Relaxed crystal structures

NO2 (Im-3), relaxed in r2SCAN+D4:
{"group": "Im-3", "cell": {"a": 7.696}, "sites": [["N", "12d", 0.3832, 0, 0], ["O", "24g", 0.3238, 0.1421, 0]]}

NO2 (P21/m), relaxed in r2SCAN+D4:
{"group": "P2_1/m", "cell": {"a": 5.58, "b": 5.471, "c": 5.158, "beta": 102.56}, "sites": [["N", "2e", 0.2408, 0.25, 0.4836], ["O", "2e", 0.3404, 0.25, 0.7195], ["O", "4f", 0.1853, 0.4484, 0.3588], ["N", "2e", 0.092, 0.75, 0.9314], ["O", "2e", 0.2655, 0.75, 0.8657]]}

NO2 (R3m), relaxed in r2SCAN+D4:
{"group": "R3m", "cell": {"a": 5.177, "c": 9.863}, "sites": [["N", "3a", 0, 0, 0.03], ["O", "9b", 0.1396, -0.1396, 0.0291], ["N", "3a", 0, 0, 0.6667], ["O", "3a", 0, 0, 0.5571]]}

NO2 (P21/c), relaxed in r2SCAN+D4:
{"group": "P2_1/n", "cell": {"a": 5.24, "b": 6.327, "c": 4.662, "beta": 99.95}, "sites": [["N", "4e", 0.1527, -0.0626, -0.0075], ["O", "4e", 0.2128, -0.1858, 0.184], ["O", "4e", 0.2489, -0.0024, -0.2046]]}

NO2 (P63mc), relaxed in r2SCAN+D4:
{"group": "P6_3mc", "cell": {"a": 5.176, "c": 6.675}, "sites": [["N", "2a", 0, 0, 0.0465], ["O", "6c", 0.1397, -0.1397, 0.0455], ["N", "2b", "1/3", "2/3", 0.5], ["O", "2b", "1/3", "2/3", 0.3381]]}

NO2 (R-3m), relaxed in r2SCAN+D4:
{"group": "R-3m", "cell": {"a": 5.153, "c": 18.862}, "sites": [["N", "6c", 0, 0, 0.0905], ["O", "18h", 0.1404, -0.1404, 0.0903], ["N", "6c", 0, 0, 0.2552], ["O", "6c", 0, 0, 0.3127]]}

NO2 (P-1), relaxed in r2SCAN+D4:
{"group": "P-1", "cell": {"a": 5.443, "b": 5.716, "c": 6.412, "alpha": 99.45, "beta": 74.85, "gamma": 124.61}, "sites": [["N", "2i", 0.9078, 0.9759, 0.2548], ["O", "2i", 1.0419, 0.87, 0.2908], ["O", "2i", 1.0691, 0.2303, 0.1914], ["O", "2i", 0.6289, 0.8373, 0.2779], ["N", "2i", 0.4629, 0.2919, 0.2601], ["O", "2i", 0.6264, 0.305, 0.1125]]}

NO2 (P21/m), relaxed in r2SCAN+D4:
{"group": "P2_1/m", "cell": {"a": 3.568, "b": 6.969, "c": 6.918, "beta": 111.82}, "sites": [["N", "2e", 0.1861, 0.25, 0.7434], ["O", "2e", 0.2205, 0.25, 0.5754], ["O", "4f", 0.171, 0.4053, 0.8366], ["N", "2e", 0.1312, 0.25, 0.0931], ["O", "2e", 0.4215, 0.25, 0.2251]]}

NO2 (P-1), relaxed in r2SCAN+D4:
{"group": "P-1", "cell": {"a": 5.834, "b": 5.225, "c": 3.966, "alpha": 48.97, "beta": 59.81, "gamma": 77.73}, "sites": [["N", "2i", 0.166, -0.0247, -0.0301], ["O", "2i", 0.2517, 0.1744, -0.0509], ["O", "2i", 0.2489, -0.2477, -0.0432]]}

NO2 (Cm), relaxed in r2SCAN+D4:
{"group": "Cm", "cell": {"a": 6.821, "b": 5.676, "c": 4.122, "beta": 106.29}, "sites": [["N", "2a", 0, 0, 0], ["N", "2a", 0.2771, 0, 0.5484], ["O", "2a", 0.4198, 0, 0.8061], ["O", "2a", 0.8433, 0, 0.0189], ["O", "4b", 0.1994, 0.1911, 0.4124]]}

NO2 (P31), relaxed in r2SCAN+D4:
{"group": "P3_1", "cell": {"a": 5.417, "c": 9.126}, "sites": [["N", "3a", 0.6902, 0.6789, 0], ["O", "3a", 0.4301, 0.55, 0.0148], ["O", "3a", 0.8309, 0.9483, 0.9985], ["O", "3a", 0.8242, 0.5453, 0.9832], ["N", "3a", 0.2251, 0.934, 0.994], ["O", "3a", 0.3266, 0.994, 0.8863]]}

NO2 (Im-3), relaxed in PBE+D3:
{"group": "Im-3", "cell": {"a": 8.051}, "sites": [["N", "12d", 0.3842, 0, 0], ["O", "24g", 0.3269, 0.1369, 0]]}

NO2 (Cmc21), relaxed in r2SCAN+D4:
{"group": "Cmc2_1", "cell": {"a": 5.744, "b": 9.021, "c": 6.133}, "sites": [["N", "4a", 0, 0.9868, 1.0005], ["O", "4a", 0, 0.1228, 0.9908], ["O", "8b", 0.189, 0.9148, 0.0064], ["N", "4a", 0, 0.7094, -0.003], ["O", "4a", 0, 0.6562, 0.1572]]}
